Relaxed structures: P63/mmc Hf(0001) on Fd-3m YNi2(111)

7 cells of Hf(0001) on 3 of YNi2(111), with [1-540] along [1-21]; the film is strained by +3.3% and +3.3% in the plane and −1.2% along its normal. The learned potential PET-MAD placed the film on the substrate, for up to three pairs of terminations. DFT then relaxed up to 6 Å on each side of the interface, with the rest of the substrate held and the rest of the film rigid, and the same atoms of each slab alone.

The interface (Hf35Ni36Y18), relaxed in r2SCAN+rVV10:
89
Lattice="0 8.6969 0 -7.5317 -4.3484 0 0 0 38.4" pbc="T T F"
Y -7.519 -1.449 7.358
Y -5.008 2.9 7.358
Y -2.498 7.248 7.358
Ni -5.019 -1.453 8.874
Ni -6.278 0.724 8.873
Ni -3.768 0.721 8.873
Ni -1.257 0.725 8.873
Ni -7.53 2.896 8.874
Ni -2.509 2.896 8.874
Ni -6.279 5.069 8.873
Ni -3.767 5.073 8.873
Ni -1.257 5.069 8.873
Y -7.53 -1.451 10.401
Y -5.02 2.898 10.401
Y -2.509 7.246 10.401
Ni -5.021 -2.899 10.897
Ni -2.51 1.449 10.897
Ni 0 5.798 10.897
Y -5.022 -0.002 11.407
Y -2.511 4.346 11.407
Y -0.001 8.695 11.407
Ni -6.276 -2.174 12.932
Ni -3.766 -2.174 12.932
Ni -2.511 0 12.932
Ni -6.276 2.174 12.932
Ni -3.766 2.174 12.932
Ni -1.255 2.174 12.932
Ni -5.021 4.348 12.932
Ni 0 4.348 12.932
Ni -1.255 6.523 12.932
Y -5.02 -0.02 14.469
Y -0.009 0.009 14.469
Y -2.488 4.354 14.47
Ni -2.509 -1.449 14.936
Ni -7.528 -1.451 14.971
Ni -5.021 2.901 14.995
Y -7.479 1.448 15.513
Y -2.534 1.493 15.514
Y -5.047 5.76 15.518
Ni -3.773 -0.675 16.895
Ni -2.535 5.765 16.9
Ni -1.202 7.957 16.896
Ni -7.463 -2.876 17.009
Ni -6.324 -0.68 17.009
Ni -1.264 3.554 17.002
Ni -5.043 1.49 17.11
Ni -6.221 3.626 17.111
Ni -3.782 3.584 17.109
Y -4.678 -2.508 18.584
Y -2.336 0.974 18.582
Y -0.48 5.875 18.575
Ni -5.366 0.264 19.112
Ni -2.55 3.92 19.11
Ni -7.122 4.518 19.117
Hf -5.005 2.911 19.471
Hf -6.188 -2.735 21.203
Hf -3.978 -0.223 21.163
Hf -7.077 0.359 21.21
Hf -1.791 2.394 21.208
Hf -2.831 5.382 21.16
Hf -0.724 7.898 21.154
Hf -4.306 -2.063 23.586
Hf -7.524 -1.442 23.594
Hf -2.144 0.426 23.583
Hf -5.354 1.083 23.602
Hf -3.248 3.537 23.607
Hf -6.435 4.126 23.6
Hf -1.063 6.006 23.583
Hf -6.085 -2.689 26.034
Hf -3.933 -0.204 26.034
Hf -7.161 0.417 26.034
Hf -1.781 2.28 26.034
Hf -5.009 2.902 26.034
Hf -2.857 5.386 26.034
Hf -0.705 7.871 26.034
Hf -4.294 -2.07 28.574
Hf -7.522 -1.449 28.574
Hf -2.142 0.415 28.574
Hf -5.37 1.036 28.574
Hf -3.218 3.521 28.574
Hf -6.446 4.142 28.574
Hf -1.066 6.006 28.574
Hf -6.088 -2.691 30.947
Hf -3.936 -0.206 30.947
Hf -7.164 0.416 30.947
Hf -1.784 2.279 30.947
Hf -5.012 2.9 30.947
Hf -2.86 5.385 30.947
Hf -0.708 7.87 30.947

The strained slab of P63/mmc Hf(0001) alone (Hf35), relaxed in r2SCAN+rVV10:
35
Lattice="0 8.6969 0 -7.5317 -4.3484 0 0 0 23.04" pbc="T T F"
Hf -6.096 -2.708 6.682
Hf -3.945 -0.223 6.682
Hf -7.173 0.4 6.682
Hf -1.793 2.262 6.682
Hf -5.021 2.883 6.683
Hf -2.869 5.369 6.682
Hf -0.717 7.853 6.682
Hf -4.303 -2.069 9.011
Hf -7.531 -1.448 9.01
Hf -2.151 0.415 9.011
Hf -5.379 1.036 9.011
Hf -3.227 3.522 9.011
Hf -6.455 4.143 9.011
Hf -1.075 6.006 9.011
Hf -6.085 -2.686 11.52
Hf -3.933 -0.201 11.52
Hf -7.161 0.42 11.52
Hf -1.781 2.284 11.52
Hf -5.009 2.905 11.52
Hf -2.857 5.39 11.52
Hf -0.705 7.875 11.52
Hf -4.293 -2.066 14.059
Hf -7.521 -1.445 14.059
Hf -2.141 0.418 14.059
Hf -5.369 1.04 14.059
Hf -3.217 3.525 14.059
Hf -6.445 4.146 14.059
Hf -1.065 6.009 14.059
Hf -6.088 -2.687 16.433
Hf -3.936 -0.202 16.433
Hf -7.164 0.419 16.433
Hf -1.784 2.283 16.433
Hf -5.012 2.904 16.433
Hf -2.86 5.389 16.433
Hf -0.708 7.874 16.433

The interface (Hf35Ni36Y18), relaxed in r2SCAN+rVV10:
89
Lattice="0 8.6969 0 -7.5317 -4.3484 0 0 0 35.84" pbc="T T F"
Ni -5.024 -1.443 6.612
Ni -6.272 0.719 6.612
Ni -3.775 0.717 6.614
Ni -1.251 0.718 6.612
Ni -2.513 2.905 6.612
Ni -6.285 5.066 6.614
Ni -3.761 5.067 6.612
Ni -1.264 5.066 6.614
Ni -0.003 7.254 6.612
Y -5.022 2.897 7.675
Y -0.001 2.897 7.675
Y -2.511 7.245 7.675
Ni -2.511 1.448 8.553
Ni -5.022 5.796 8.553
Ni -0.001 5.796 8.553
Y -5.022 -0.002 8.999
Y -2.511 4.347 8.999
Y -0.001 8.695 8.999
Ni -6.289 -2.168 10.534
Ni -3.756 -2.168 10.533
Ni -2.511 -0.014 10.534
Ni -6.267 2.18 10.533
Ni -3.778 2.181 10.534
Ni -1.246 2.18 10.533
Ni -5.022 4.334 10.534
Ni -0.001 4.334 10.534
Ni -1.268 6.529 10.534
Y -5.019 -0.001 12.07
Y -7.528 4.349 12.069
Y -2.509 4.344 12.069
Ni -7.53 -1.451 12.581
Ni -2.513 -1.451 12.597
Ni -5.026 2.899 12.551
Y -5.022 -2.894 13.062
Y -2.511 1.448 13.057
Y -0.012 5.801 13.053
Ni -7.517 -2.912 14.635
Ni -6.279 -0.694 14.636
Ni -5.025 1.465 14.586
Ni -6.276 3.627 14.58
Ni -3.781 3.628 14.582
Ni -1.288 3.617 14.631
Ni -3.775 -0.696 14.651
Ni -2.532 5.795 14.653
Ni -1.242 7.964 14.655
Y -5.009 -2.811 16.124
Y -2.477 1.412 16.109
Y -0.054 5.769 16.106
Ni -5.043 0.099 16.747
Ni -7.455 4.323 16.738
Ni -2.592 4.299 16.733
Y -5.034 2.915 17.024
Y -0.018 2.895 17.058
Y -2.49 7.249 17.205
Hf -5.515 -0.592 19.256
Hf -0.318 0.712 19.261
Hf -1.784 4.248 19.261
Hf -3.376 1.541 19.359
Hf -7.069 2.15 19.373
Hf -4.706 5.038 19.366
Hf -2.543 -1.435 19.961
Hf -5.03 2.92 21.658
Hf -6.078 -2.604 21.819
Hf -7.282 0.421 21.825
Hf -1.777 2.205 21.826
Hf -4.102 -0.071 21.922
Hf -2.933 5.233 21.914
Hf -0.577 7.928 21.92
Hf -2.534 -1.439 24.303
Hf -5.762 -0.818 24.303
Hf -0.382 1.046 24.303
Hf -3.61 1.667 24.303
Hf -6.838 2.288 24.303
Hf -1.458 4.152 24.303
Hf -4.686 4.773 24.303
Hf -6.123 -2.684 26.843
Hf -3.971 -0.199 26.843
Hf -7.199 0.422 26.843
Hf -1.819 2.286 26.843
Hf -5.047 2.907 26.843
Hf -2.895 5.392 26.843
Hf -0.743 7.877 26.843
Hf -2.537 -1.44 29.216
Hf -5.765 -0.819 29.216
Hf -0.385 1.044 29.216
Hf -3.613 1.666 29.216
Hf -6.841 2.287 29.216
Hf -1.461 4.15 29.216
Hf -4.689 4.772 29.216
